Relaxed structures from a DFT study of P substituting for Al at the coincidence interface of Al3Sc(111) with Ru(0001)

They can include metastable forms and reference structures, such as a clean host or a free molecule. Learned potentials proposed many of the starting structures, and made any amorphous part.

A periodic cell (Al53PRu52Sc18), relaxed in r2SCAN with the first 25 atoms held:
124
Lattice="8.6688 5.0049 0 -8.6688 5.0049 0 0 0 22.5399" pbc="T T T"
Ru -1.45 5.388 18.533
Ru 0.716 7.213 18.533
Ru -1.947 8.177 18.533
Ru -0.723 2.644 18.589
Ru -3.371 3.463 18.593
Ru 3.981 3.914 18.589
Ru -5.94 4.21 18.589
Ru 1.167 4.574 18.629
Ru 6.015 5.798 18.593
Ru -3.961 6.318 18.629
Ru 3.344 6.512 18.593
Ru 0.113 9.886 18.629
Ru 1.996 1.921 18.665
Al 3.461 2.65 20.705
Al -2.259 2.723 20.696
Al 0.632 2.825 20.705
Al 4.818 5.204 20.696
Al -6.774 5.293 20.705
Al 3.428 7.845 20.696
Al -0.73 5.262 20.84
Al -2.417 7.616 20.84
Al 0.465 7.9 20.84
Sc -3.724 5.145 20.895
Sc 7.648 5.263 20.895
Sc 2.064 5.365 20.895
Al 0.584 1.041 0.642
Al 2.03 3.535 0.641
Al -5.207 6.04 0.649
Al -3.745 3.518 0.664
Sc -0.851 3.52 0.668
Sc 4.892 3.534 0.662
Al -2.286 6.03 0.677
Al 6.338 6.044 0.684
Al 0.577 6.065 0.683
Al 3.487 6.056 0.672
Al -0.884 8.53 0.675
Sc 2.041 8.561 0.66
Al -0.844 1.842 3.038
Sc 2.044 1.838 3.017
Al -5.18 4.34 3.03
Al 0.598 4.334 3.042
Al 3.487 4.336 3.031
Al 6.365 4.329 3.037
Al -3.736 6.837 3.033
Sc -0.845 6.836 3.032
Al 2.045 6.848 3.044
Sc 4.934 6.843 3.03
Al 0.605 9.341 3.021
Al -2.276 4.331 3.053
Al -2.256 2.645 5.417
Al 0.603 2.645 5.418
Al 3.508 2.636 5.404
Al -6.608 5.143 5.397
Sc -3.725 5.137 5.414
Al -0.827 5.115 5.427
Sc 2.074 5.137 5.416
Al 4.962 5.138 5.399
Sc 7.85 5.119 5.368
Al -2.279 7.635 5.388
Al 0.63 7.628 5.387
Al 3.512 7.639 5.407
Al 0.619 0.926 7.707
Al 6.44 5.922 7.678
Al -0.798 8.446 7.742
Al -3.726 3.44 7.778
Sc 5.005 3.446 7.765
Al 2.1 3.462 7.787
Al -5.157 5.932 7.796
Al -2.287 5.931 7.764
Al 0.662 5.923 7.766
Al 3.567 5.93 7.796
Sc 2.057 8.427 7.756
Sc -0.828 3.431 7.957
Sc -0.8 6.743 10.046
Sc 1.922 1.801 10.094
Sc 5.294 6.731 10.084
Al -5.354 4.17 10.213
Al 3.729 4.193 10.244
Al 6.644 4.251 10.205
Al -2.621 4.537 10.216
Al 2.234 6.67 10.202
Al 0.903 4.459 10.254
Al -3.801 6.848 10.255
Al 0.686 9.207 10.264
P -0.809 2.674 10.582
Ru -1.171 1.084 12.182
Ru 3.518 2.38 12.336
Ru 0.846 3.061 12.334
Ru 2.804 5.101 12.333
Ru -7.082 5.372 12.344
Ru 0.221 5.827 12.342
Ru -2.432 6.557 12.336
Ru -0.527 8.476 12.323
Ru -1.784 3.86 12.406
Ru 5.454 4.316 12.359
Ru -4.363 4.689 12.354
Ru 2.204 7.787 12.393
Ru 4.791 6.984 12.485
Ru 0.001 0.023 14.416
Ru 1.981 1.931 14.45
Ru 3.942 3.883 14.441
Ru 1.285 4.608 14.444
Ru -1.344 5.415 14.436
Ru 6.001 5.786 14.438
Ru -4.027 6.224 14.44
Ru 0.644 7.336 14.43
Ru -2.045 8.123 14.42
Ru -0.683 2.65 14.457
Ru -3.349 3.492 14.478
Ru -5.977 4.284 14.457
Ru 3.278 6.555 14.485
Ru -1.091 1.121 16.517
Ru 3.526 2.344 16.523
Ru 0.864 3.057 16.524
Ru -1.79 3.842 16.516
Ru 5.531 4.265 16.509
Ru -4.442 4.688 16.523
Ru 2.819 4.991 16.522
Ru -7.101 5.402 16.528
Ru 0.186 5.763 16.487
Ru -2.466 6.595 16.476
Ru 4.878 6.933 16.517
Ru 2.218 7.719 16.517
Ru -0.435 8.479 16.47

A periodic cell (Al53PRu52Sc18), relaxed in r2SCAN with the first 25 atoms held:
124
Lattice="8.6688 5.0049 0 -8.6688 5.0049 0 0 0 22.5399" pbc="T T T"
Ru -1.45 5.388 18.533
Ru 0.716 7.213 18.533
Ru -1.947 8.177 18.533
Ru -0.723 2.644 18.589
Ru -3.371 3.463 18.593
Ru 3.981 3.914 18.589
Ru -5.94 4.21 18.589
Ru 1.167 4.574 18.629
Ru 6.015 5.798 18.593
Ru -3.961 6.318 18.629
Ru 3.344 6.512 18.593
Ru 0.113 9.886 18.629
Ru 1.996 1.921 18.665
Al 3.461 2.65 20.705
Al -2.259 2.723 20.696
Al 0.632 2.825 20.705
Al 4.818 5.204 20.696
Al -6.774 5.293 20.705
Al 3.428 7.845 20.696
Al -0.73 5.262 20.84
Al -2.417 7.616 20.84
Al 0.465 7.9 20.84
Sc -3.724 5.145 20.895
Sc 7.648 5.263 20.895
Sc 2.064 5.365 20.895
Al 0.633 1.008 0.643
Al 2.085 3.506 0.638
Al -3.69 3.485 0.653
Sc -0.794 3.489 0.657
Sc 4.947 3.503 0.668
Al -5.157 6.011 0.655
Al -2.233 6.002 0.672
Al 0.629 6.036 0.69
Al 3.539 6.024 0.67
Al 6.393 6.013 0.698
Al -0.831 8.507 0.68
Sc 2.093 8.529 0.661
Al -0.753 1.788 3.032
Sc 2.132 1.789 3.018
Al -5.096 4.289 3.028
Al -2.186 4.282 3.033
Al 0.695 4.29 3.029
Al 3.581 4.287 3.04
Al 6.457 4.285 3.047
Al -3.647 6.794 3.034
Sc -0.756 6.795 3.032
Al 2.133 6.8 3.048
Sc 5.02 6.794 3.026
Al 0.69 9.295 3.029
Al -2.134 2.564 5.384
Al 0.748 2.57 5.402
Al 3.644 2.569 5.408
Al -6.478 5.064 5.395
Sc -3.595 5.057 5.395
Al -0.695 5.058 5.38
Sc 2.195 5.07 5.427
Al 5.088 5.06 5.408
Sc 7.986 5.062 5.407
Al -2.159 7.581 5.394
Al 0.746 7.564 5.41
Al 3.625 7.566 5.394
Al -3.558 3.341 7.729
Al -2.124 5.848 7.678
Al 6.603 5.838 7.711
Al 0.775 0.85 7.792
Sc 5.153 3.328 7.81
Sc -0.633 3.378 7.763
Al 2.27 3.374 7.795
Al -4.986 5.825 7.758
Al 3.716 5.835 7.808
Al 0.814 5.859 7.801
Sc 2.232 8.344 7.768
Al -0.648 8.355 7.811
P -2.117 4.091 9.816
Sc 2.286 1.615 10.083
Sc -0.807 6.475 10.085
Sc 5.416 6.637 10.07
Al -5.033 3.924 10.216
Al 2.356 6.553 10.237
Al -0.443 1.959 10.278
Al 3.892 4.042 10.3
Al 6.758 4.133 10.286
Al 1.024 4.286 10.273
Al -3.65 6.402 10.281
Al 0.866 9.037 10.29
Ru -1.88 3.897 12.225
Ru 2.788 5.061 12.315
Ru 0.224 5.789 12.347
Ru -1.252 1.116 12.376
Ru 3.538 2.385 12.356
Ru 0.811 3.029 12.361
Ru 5.445 4.328 12.389
Ru -4.488 4.779 12.406
Ru -7.201 5.408 12.358
Ru -2.47 6.651 12.421
Ru 4.693 7.089 12.388
Ru 2.115 7.796 12.385
Ru -0.531 8.499 12.354
Ru -0.022 0.028 14.448
Ru -0.751 2.708 14.395
Ru -3.366 3.523 14.429
Ru 1.269 4.606 14.437
Ru -1.375 5.396 14.402
Ru 0.617 7.328 14.44
Ru 1.97 1.945 14.453
Ru 3.927 3.9 14.457
Ru -6.031 4.293 14.452
Ru 5.915 5.824 14.46
Ru -4.042 6.245 14.478
Ru 3.259 6.562 14.461
Ru -2.055 8.168 14.46
Ru -1.118 1.151 16.504
Ru 3.509 2.356 16.534
Ru 0.837 3.063 16.512
Ru -1.815 3.852 16.506
Ru 5.51 4.282 16.521
Ru -4.456 4.683 16.52
Ru 2.805 5.004 16.523
Ru -7.117 5.414 16.524
Ru 0.164 5.758 16.48
Ru -2.465 6.597 16.485
Ru 4.851 6.966 16.505
Ru 2.206 7.718 16.513
Ru -0.441 8.483 16.483

A periodic cell (Al53PRu52Sc18), relaxed in r2SCAN with the first 25 atoms held:
124
Lattice="8.6688 5.0049 0 -8.6688 5.0049 0 0 0 22.5399" pbc="T T T"
Ru -1.45 5.388 18.533
Ru 0.716 7.213 18.533
Ru -1.947 8.177 18.533
Ru -0.723 2.644 18.589
Ru -3.371 3.463 18.593
Ru 3.981 3.914 18.589
Ru -5.94 4.21 18.589
Ru 1.167 4.574 18.629
Ru 6.015 5.798 18.593
Ru -3.961 6.318 18.629
Ru 3.344 6.512 18.593
Ru 0.113 9.886 18.629
Ru 1.996 1.921 18.665
Al 3.461 2.65 20.705
Al -2.259 2.723 20.696
Al 0.632 2.825 20.705
Al 4.818 5.204 20.696
Al -6.774 5.293 20.705
Al 3.428 7.845 20.696
Al -0.73 5.262 20.84
Al -2.417 7.616 20.84
Al 0.465 7.9 20.84
Sc -3.724 5.145 20.895
Sc 7.648 5.263 20.895
Sc 2.064 5.365 20.895
Al 0.548 1.106 0.637
Al 1.995 3.595 0.641
Al -5.24 6.101 0.638
Al -3.783 3.574 0.669
Sc -0.887 3.582 0.658
Sc 4.858 3.599 0.662
Al -2.322 6.093 0.675
Al 0.545 6.128 0.673
Al 3.45 6.121 0.669
Al 6.303 6.107 0.669
Al -0.92 8.591 0.678
Sc 1.999 8.627 0.657
Al -0.903 1.942 3.028
Sc 1.985 1.941 3.008
Al -5.245 4.44 3.022
Al -2.337 4.433 3.033
Al 0.548 4.44 3.021
Al 3.437 4.436 3.035
Al 6.309 4.435 3.043
Al -3.795 6.946 3.024
Sc -0.903 6.944 3.028
Sc 4.877 6.939 3.025
Al 1.987 6.953 3.037
Al 0.539 9.448 3.023
Al -2.35 2.781 5.394
Al 0.541 2.788 5.397
Al 3.44 2.782 5.398
Al -6.689 5.285 5.387
Sc -3.801 5.269 5.369
Al -0.908 5.275 5.39
Sc 1.983 5.28 5.399
Al 4.879 5.275 5.422
Sc 7.766 5.296 5.402
Al -2.365 7.798 5.394
Al 0.542 7.79 5.388
Al 3.423 7.776 5.387
Al -3.836 3.627 7.743
Al -5.259 6.08 7.692
Al -2.365 6.094 7.689
Al -0.893 8.671 7.732
Al 0.523 1.148 7.79
Al 2.013 3.632 7.764
Sc -0.938 3.662 7.77
Al 0.551 6.102 7.759
Al 3.448 6.107 7.756
Al 6.325 6.162 7.769
Sc 1.958 8.599 7.757
Sc 4.932 3.568 7.883
Sc -1.025 7.01 10.009
Sc 2.133 1.979 10.087
Al 3.515 4.521 10.098
Sc 4.86 7.061 10.097
Al 0.585 4.473 10.243
Al -2.731 4.726 10.22
Al 6.572 4.739 10.202
Al 1.864 6.798 10.205
Al 0.505 9.531 10.225
Al -0.837 2.267 10.258
Al -5.571 4.285 10.295
P -3.624 7.602 10.516
Ru -1.144 1.051 12.341
Ru 3.571 2.333 12.342
Ru 0.842 3.027 12.322
Ru -1.782 3.764 12.337
Ru 5.475 4.21 12.337
Ru 2.808 5.099 12.325
Ru -7.062 5.369 12.333
Ru 0.223 5.828 12.319
Ru -2.463 6.497 12.272
Ru -0.441 8.45 12.316
Ru -4.35 4.574 12.375
Ru 2.299 7.735 12.419
Ru 4.892 6.896 12.55
Ru 1.99 1.916 14.446
Ru -0.665 2.647 14.437
Ru 3.943 3.862 14.437
Ru 1.298 4.585 14.421
Ru -1.337 5.363 14.404
Ru -4.014 6.178 14.444
Ru 0.668 7.314 14.424
Ru -2.004 8.08 14.412
Ru 0.036 9.987 14.436
Ru -3.308 3.467 14.488
Ru -5.974 4.266 14.461
Ru 6.02 5.74 14.498
Ru 3.312 6.526 14.499
Ru -1.066 1.11 16.521
Ru 3.534 2.328 16.525
Ru 0.873 3.05 16.523
Ru -1.773 3.833 16.517
Ru 5.537 4.229 16.514
Ru -4.432 4.669 16.529
Ru 2.822 4.976 16.525
Ru -7.089 5.393 16.529
Ru 0.192 5.748 16.472
Ru -2.448 6.57 16.468
Ru 4.89 6.921 16.523
Ru 2.229 7.707 16.519
Ru -0.42 8.453 16.479

A periodic cell (Al53PRu52Sc18), relaxed in r2SCAN with the first 25 atoms held:
124
Lattice="8.6688 5.0049 0 -8.6688 5.0049 0 0 0 22.5399" pbc="T T T"
Ru -1.45 5.388 18.533
Ru 0.716 7.213 18.533
Ru -1.947 8.177 18.533
Ru -0.723 2.644 18.589
Ru -3.371 3.463 18.593
Ru 3.981 3.914 18.589
Ru -5.94 4.21 18.589
Ru 1.167 4.574 18.629
Ru 6.015 5.798 18.593
Ru -3.961 6.318 18.629
Ru 3.344 6.512 18.593
Ru 0.113 9.886 18.629
Ru 1.996 1.921 18.665
Al 3.461 2.65 20.705
Al -2.259 2.723 20.696
Al 0.632 2.825 20.705
Al 4.818 5.204 20.696
Al -6.774 5.293 20.705
Al 3.428 7.845 20.696
Al -0.73 5.262 20.84
Al -2.417 7.616 20.84
Al 0.465 7.9 20.84
Sc -3.724 5.145 20.895
Sc 7.648 5.263 20.895
Sc 2.064 5.365 20.895
Al 0.582 1.125 0.637
Al 2.029 3.61 0.645
Al -5.203 6.12 0.649
Al -3.748 3.602 0.679
Sc -0.853 3.604 0.663
Sc 4.892 3.618 0.663
Al -2.295 6.111 0.681
Al 0.573 6.148 0.675
Al 3.483 6.142 0.658
Al 6.338 6.129 0.671
Al -0.887 8.609 0.684
Sc 2.033 8.648 0.661
Al -0.843 1.972 3.021
Sc 2.04 1.971 3.017
Al -5.18 4.479 3.042
Al 0.589 4.471 3.034
Al 3.489 4.465 3.032
Al 6.367 4.464 3.041
Al -3.74 6.964 3.049
Sc -0.847 6.979 3.034
Al 2.037 6.988 3.033
Sc 4.932 6.971 3.02
Al 0.605 9.48 3.034
Al -2.292 4.475 3.051
Al 3.489 7.804 5.349
Al -2.26 2.804 5.351
Al 0.606 2.843 5.409
Al 3.503 2.825 5.395
Al -6.602 5.332 5.409
Al -0.835 5.331 5.398
Sc 2.06 5.333 5.395
Al 4.955 5.323 5.391
Sc 7.846 5.34 5.399
Al -2.277 7.842 5.391
Al 0.63 7.842 5.405
Sc -3.717 5.292 5.498
P -3.72 3.63 7.592
Al 2.059 3.695 7.749
Sc 4.997 3.683 7.749
Al 3.537 6.108 7.734
Al 6.45 6.162 7.737
Al 0.612 1.218 7.78
Sc -0.971 3.742 7.772
Al -5.16 6.213 7.8
Al 0.665 6.176 7.762
Al -2.239 6.267 7.789
Al -0.768 8.734 7.765
Sc 2.191 8.66 7.769
Sc -3.66 2.351 9.899
Sc 2.089 2.077 10.088
Al 2.178 6.775 10.139
Sc -0.728 7.097 10.063
Al 3.804 4.527 10.211
Al 0.722 4.552 10.233
Al 6.54 4.741 10.207
Al 0.481 9.674 10.241
Al -0.8 2.322 10.254
Al -2.34 4.833 10.308
Al -3.675 7.169 10.27
Al -5.583 4.434 10.354
Ru -1.156 1.054 12.326
Ru 3.548 2.329 12.346
Ru 0.822 3.042 12.329
Ru 2.75 5.05 12.321
Ru 0.162 5.777 12.34
Ru -0.492 8.478 12.336
Ru -1.807 3.712 12.399
Ru 5.49 4.179 12.368
Ru -4.327 4.587 12.372
Ru -7.067 5.382 12.354
Ru -2.439 6.499 12.35
Ru 4.843 6.848 12.424
Ru 2.206 7.733 12.388
Ru 3.937 3.85 14.44
Ru -5.978 4.247 14.446
Ru 1.278 4.575 14.44
Ru -1.359 5.34 14.433
Ru -4.031 6.179 14.442
Ru 0.646 7.302 14.421
Ru -2.016 8.074 14.43
Ru 0.026 9.986 14.443
Ru 1.988 1.919 14.451
Ru -0.669 2.631 14.455
Ru -3.344 3.416 14.468
Ru 5.987 5.737 14.455
Ru 3.294 6.532 14.45
Ru -1.086 1.104 16.516
Ru 3.526 2.326 16.527
Ru 0.866 3.042 16.527
Ru -1.795 3.814 16.517
Ru 5.531 4.233 16.511
Ru -4.439 4.654 16.52
Ru 2.821 4.982 16.513
Ru -7.092 5.387 16.523
Ru 0.185 5.741 16.479
Ru -2.463 6.565 16.477
Ru 4.873 6.905 16.512
Ru 2.224 7.696 16.512
Ru -0.424 8.449 16.479

A periodic cell (Al53PRu52Sc18), relaxed in r2SCAN with the first 25 atoms held:
124
Lattice="8.6688 5.0049 0 -8.6688 5.0049 0 0 0 22.5399" pbc="T T T"
Ru -1.45 5.388 18.533
Ru 0.716 7.213 18.533
Ru -1.947 8.177 18.533
Ru -0.723 2.644 18.589
Ru -3.371 3.463 18.593
Ru 3.981 3.914 18.589
Ru -5.94 4.21 18.589
Ru 1.167 4.574 18.629
Ru 6.015 5.798 18.593
Ru -3.961 6.318 18.629
Ru 3.344 6.512 18.593
Ru 0.113 9.886 18.629
Ru 1.996 1.921 18.665
Al 3.461 2.65 20.705
Al -2.259 2.723 20.696
Al 0.632 2.825 20.705
Al 4.818 5.204 20.696
Al -6.774 5.293 20.705
Al 3.428 7.845 20.696
Al -0.73 5.262 20.84
Al -2.417 7.616 20.84
Al 0.465 7.9 20.84
Sc -3.724 5.145 20.895
Sc 7.648 5.263 20.895
Sc 2.064 5.365 20.895
Al 0.54 1.116 0.636
Al 1.988 3.606 0.639
Al -5.243 6.11 0.641
Al -3.791 3.592 0.679
Sc -0.895 3.594 0.661
Sc 4.85 3.61 0.656
Al -2.333 6.102 0.681
Al 0.536 6.138 0.675
Al 3.445 6.136 0.666
Al 6.295 6.121 0.667
Al -0.928 8.6 0.678
Sc 1.993 8.637 0.658
Al -0.919 1.965 3.028
Sc 1.969 1.958 3.007
Al 6.292 4.446 3.039
Al -5.248 4.463 3.037
Al 0.524 4.459 3.027
Al 3.422 4.463 3.018
Al -3.808 6.953 3.031
Sc -0.915 6.96 3.03
Al 1.978 6.982 3.042
Sc 4.866 6.963 3.029
Al 0.524 9.462 3.015
Al -2.363 4.46 3.057
Al 3.392 2.832 5.339
Al -6.738 5.314 5.349
Al -2.372 2.811 5.401
Al 0.513 2.814 5.389
Al -0.927 5.297 5.389
Sc 1.978 5.308 5.395
Al 4.865 5.304 5.406
Sc 7.747 5.303 5.394
Al -2.371 7.805 5.387
Al 0.54 7.812 5.393
Al 3.419 7.809 5.406
Sc -3.862 5.333 5.488
P -5.306 6.142 7.625
Al 0.426 1.169 7.744
Sc 4.836 3.527 7.744
Al 1.947 3.703 7.734
Al 0.565 6.157 7.743
Al -0.905 8.662 7.745
Al -3.812 3.602 7.786
Sc -0.947 3.678 7.769
Al -2.327 6.138 7.776
Al 3.447 6.115 7.766
Al 6.293 6.145 7.755
Sc 2.007 8.722 7.759
Sc 2.122 1.874 9.9
Sc -0.863 6.963 10.039
Sc 4.896 6.972 10.108
Al -0.82 2.214 10.241
Al 3.62 4.31 10.194
Al 0.615 4.412 10.246
Al -2.59 4.639 10.222
Al 6.546 4.589 10.165
Al 1.983 6.667 10.194
Al 0.502 9.542 10.228
Al -3.674 7.109 10.322
Al -5.576 4.189 10.352
Ru -1.16 1.023 12.327
Ru 3.516 2.339 12.327
Ru 0.868 2.997 12.311
Ru 5.483 4.216 12.348
Ru 2.823 5.077 12.346
Ru -7.048 5.38 12.326
Ru 0.241 5.802 12.323
Ru -2.393 6.475 12.346
Ru -0.475 8.444 12.317
Ru -1.769 3.745 12.364
Ru -4.324 4.615 12.353
Ru 2.28 7.713 12.401
Ru 4.897 6.901 12.555
Ru -0.654 2.628 14.434
Ru 3.951 3.846 14.436
Ru -5.965 4.256 14.445
Ru 1.301 4.569 14.425
Ru -1.32 5.346 14.424
Ru -4.016 6.188 14.436
Ru 0.668 7.31 14.422
Ru -2.009 8.075 14.413
Ru 0.045 9.982 14.43
Ru 2.001 1.909 14.454
Ru -3.314 3.473 14.485
Ru 6.017 5.725 14.485
Ru 3.311 6.526 14.496
Ru -1.067 1.104 16.518
Ru 3.536 2.327 16.525
Ru 0.874 3.041 16.523
Ru -1.77 3.822 16.516
Ru 5.536 4.224 16.515
Ru -4.434 4.669 16.524
Ru 2.827 4.971 16.521
Ru -7.085 5.386 16.525
Ru 0.201 5.744 16.474
Ru -2.45 6.566 16.471
Ru 4.892 6.919 16.519
Ru 2.228 7.706 16.518
Ru -0.418 8.451 16.474

A periodic cell (Al53PRu52Sc18), relaxed in r2SCAN with the first 25 atoms held:
124
Lattice="8.6688 5.0049 0 -8.6688 5.0049 0 0 0 22.5399" pbc="T T T"
Ru -1.45 5.388 18.533
Ru 0.716 7.213 18.533
Ru -1.947 8.177 18.533
Ru -0.723 2.644 18.589
Ru -3.371 3.463 18.593
Ru 3.981 3.914 18.589
Ru -5.94 4.21 18.589
Ru 1.167 4.574 18.629
Ru 6.015 5.798 18.593
Ru -3.961 6.318 18.629
Ru 3.344 6.512 18.593
Ru 0.113 9.886 18.629
Ru 1.996 1.921 18.665
Al 3.461 2.65 20.705
Al -2.259 2.723 20.696
Al 0.632 2.825 20.705
Al 4.818 5.204 20.696
Al -6.774 5.293 20.705
Al 3.428 7.845 20.696
Al -0.73 5.262 20.84
Al -2.417 7.616 20.84
Al 0.465 7.9 20.84
Sc -3.724 5.145 20.895
Sc 7.648 5.263 20.895
Sc 2.064 5.365 20.895
Al 0.548 1.108 0.638
Al 1.992 3.597 0.648
Al -5.243 6.102 0.643
Al -3.786 3.574 0.672
Sc -0.889 3.581 0.662
Sc 4.853 3.599 0.66
Al -2.326 6.091 0.675
Al 0.545 6.124 0.679
Al 3.445 6.117 0.676
Al 6.299 6.106 0.671
Al -0.922 8.591 0.676
Sc 1.998 8.624 0.659
Sc 1.982 1.938 3.016
Al -0.901 1.951 3.036
Al -5.254 4.432 3.035
Al -2.347 4.433 3.032
Al 0.546 4.444 3.039
Al 6.299 4.438 3.04
Al -3.806 6.949 3.029
Sc -0.914 6.946 3.024
Sc 4.874 6.943 3.031
Al 0.537 9.451 3.018
Al 3.419 4.444 3.053
Al 1.983 6.942 3.051
Al -0.946 5.281 5.348
Al 0.52 7.809 5.344
Al -2.349 2.786 5.416
Al 0.545 2.786 5.407
Al 3.426 2.78 5.392
Al -6.691 5.268 5.406
Sc -3.81 5.271 5.392
Al 4.875 5.28 5.397
Sc 7.768 5.292 5.397
Al -2.367 7.793 5.382
Al 3.428 7.767 5.407
Sc 1.937 5.305 5.513
Al -2.459 6.116 7.725
P 0.532 6.112 7.663
Al -0.929 8.707 7.722
Al 0.537 1.125 7.775
Al -3.817 3.604 7.775
Al 2.058 3.582 7.802
Sc 4.923 3.609 7.753
Sc -0.839 3.774 7.767
Al -5.265 6.044 7.76
Al 3.535 6.069 7.802
Al 6.373 6.179 7.778
Sc 1.907 8.44 7.762
Sc -0.782 6.886 9.868
Sc 2.026 1.917 10.079
Sc 4.935 6.951 10.123
Al -0.841 2.193 10.214
Al -5.462 4.298 10.209
Al 3.706 4.271 10.242
Al 6.579 4.494 10.205
Al -2.488 4.604 10.197
Al 2.056 6.638 10.228
Al -3.744 6.944 10.239
Al 0.564 9.422 10.233
Al 0.637 4.388 10.285
Ru -1.167 1.04 12.334
Ru 3.547 2.35 12.332
Ru 0.843 2.999 12.346
Ru -4.329 4.615 12.332
Ru 2.824 5.076 12.349
Ru -7.041 5.362 12.33
Ru 0.238 5.831 12.288
Ru -2.389 6.498 12.303
Ru -0.511 8.439 12.299
Ru -1.774 3.736 12.376
Ru 5.48 4.252 12.383
Ru 2.294 7.742 12.388
Ru 4.887 6.916 12.567
Ru -0.661 2.628 14.447
Ru 3.947 3.85 14.449
Ru -5.958 4.262 14.446
Ru 1.296 4.581 14.426
Ru -1.321 5.363 14.403
Ru -4.006 6.187 14.424
Ru 0.668 7.318 14.407
Ru -2.016 8.073 14.411
Ru 0.039 9.981 14.421
Ru 2.005 1.911 14.452
Ru -3.318 3.485 14.491
Ru 6.016 5.733 14.492
Ru 3.295 6.532 14.495
Ru -1.066 1.104 16.521
Ru 3.538 2.324 16.525
Ru 0.873 3.044 16.524
Ru -1.771 3.832 16.516
Ru 5.535 4.226 16.517
Ru -4.435 4.676 16.524
Ru 2.822 4.975 16.525
Ru -7.088 5.386 16.523
Ru 0.196 5.752 16.469
Ru -2.45 6.565 16.468
Ru 4.886 6.922 16.517
Ru 2.224 7.711 16.517
Ru -0.42 8.451 16.469

A slab (Al53PRu52Sc18), relaxed in r2SCAN with the first 25 atoms held:
124
Lattice="8.6688 5.0049 0 -8.6688 5.0049 0 0 0 33.41" pbc="T T F"
Ru -1.451 5.388 12.631
Ru 0.715 7.212 12.631
Ru -1.948 8.176 12.631
Ru -0.724 2.643 12.686
Ru -3.372 3.462 12.69
Ru 3.98 3.913 12.686
Ru -5.941 4.21 12.686
Ru 1.166 4.573 12.726
Ru 6.014 5.797 12.69
Ru -3.962 6.317 12.726
Ru 3.343 6.512 12.69
Ru 0.112 9.886 12.726
Ru 1.995 1.92 12.762
Al 3.46 2.649 14.802
Al -2.259 2.723 14.794
Al 0.631 2.825 14.802
Al 4.817 5.203 14.794
Al -6.775 5.292 14.802
Al 3.427 7.845 14.794
Al -0.731 5.261 14.937
Al -2.418 7.616 14.937
Al 0.465 7.899 14.937
Sc -3.725 5.145 14.993
Sc 7.647 5.262 14.993
Sc 2.063 5.365 14.993
P -0.675 2.687 4.997
Ru -1.158 0.991 6.442
Ru 1.041 3.105 6.438
Ru -1.904 3.956 6.439
Ru 3.521 2.298 6.497
Ru 5.554 4.26 6.501
Ru -4.441 4.636 6.501
Ru 2.888 4.978 6.503
Ru -7.081 5.34 6.501
Ru 0.23 5.814 6.501
Ru -2.429 6.526 6.497
Ru 4.832 6.919 6.507
Ru 2.222 7.689 6.506
Ru -0.46 8.46 6.498
Ru 1.992 1.907 8.511
Ru -0.677 2.678 8.523
Ru -3.352 3.464 8.523
Ru 3.986 3.844 8.521
Ru -5.994 4.223 8.522
Ru 1.316 4.604 8.515
Ru -1.342 5.377 8.504
Ru 5.996 5.782 8.519
Ru -4.009 6.175 8.519
Ru 3.318 6.532 8.529
Ru 0.679 7.304 8.513
Ru -2.007 8.095 8.51
Ru 0.02 9.997 8.514
Ru -1.086 1.128 10.605
Ru 3.533 2.322 10.615
Ru 0.869 3.05 10.61
Ru -1.795 3.831 10.605
Ru 5.546 4.25 10.607
Ru -4.446 4.658 10.613
Ru 2.841 4.985 10.614
Ru -7.094 5.393 10.63
Ru 0.188 5.743 10.594
Ru -2.459 6.575 10.579
Ru 4.887 6.926 10.608
Ru 2.234 7.69 10.62
Ru -0.421 8.458 10.58
Al 0.551 1.098 17.28
Al -3.779 3.569 17.306
Sc -0.882 3.573 17.3
Al 1.998 3.586 17.282
Sc 4.858 3.591 17.294
Al -5.237 6.095 17.28
Al -2.32 6.085 17.316
Al 0.548 6.119 17.317
Al 3.454 6.114 17.305
Al 6.306 6.1 17.308
Al -0.917 8.582 17.319
Sc 2.003 8.62 17.294
Sc 1.99 1.927 19.649
Al -0.897 1.928 19.674
Al -5.236 4.427 19.666
Al -2.333 4.42 19.684
Al 0.547 4.424 19.671
Al 3.436 4.426 19.664
Al 6.313 4.422 19.68
Al -3.79 6.926 19.661
Sc -0.898 6.926 19.669
Al 1.993 6.941 19.673
Sc 4.882 6.932 19.658
Al 0.546 9.434 19.667
Al -2.335 2.764 22.045
Al 0.538 2.763 22.041
Al 3.431 2.761 22.024
Al -6.681 5.277 22.039
Sc -3.795 5.264 22.036
Sc 1.993 5.264 22.036
Al 4.879 5.276 22.043
Sc 7.769 5.258 22.041
Al -2.353 7.763 22.023
Al 0.554 7.765 22.022
Al 3.438 7.766 22.027
Al -0.9 5.258 22.053
Sc 2 8.602 24.349
Al 0.524 1.068 24.44
Al -3.78 3.607 24.429
Al 1.977 3.608 24.43
Sc 4.864 3.595 24.35
Al -2.38 6.1 24.421
Al 0.573 6.103 24.418
Al 6.341 6.073 24.442
Al -0.902 8.608 24.406
Sc -0.901 3.586 24.451
Al -5.21 6.086 24.455
Al 3.402 6.085 24.458
Sc 1.936 1.961 26.748
Sc -0.904 6.966 26.708
Sc 4.925 6.965 26.746
Al 6.313 4.399 26.838
Al -2.475 4.585 26.785
Al 0.669 4.589 26.786
Al 0.547 9.406 26.832
Al -5.251 4.471 26.908
Al 3.443 4.474 26.905
Al -3.82 6.965 26.897
Al 2.015 6.967 26.901
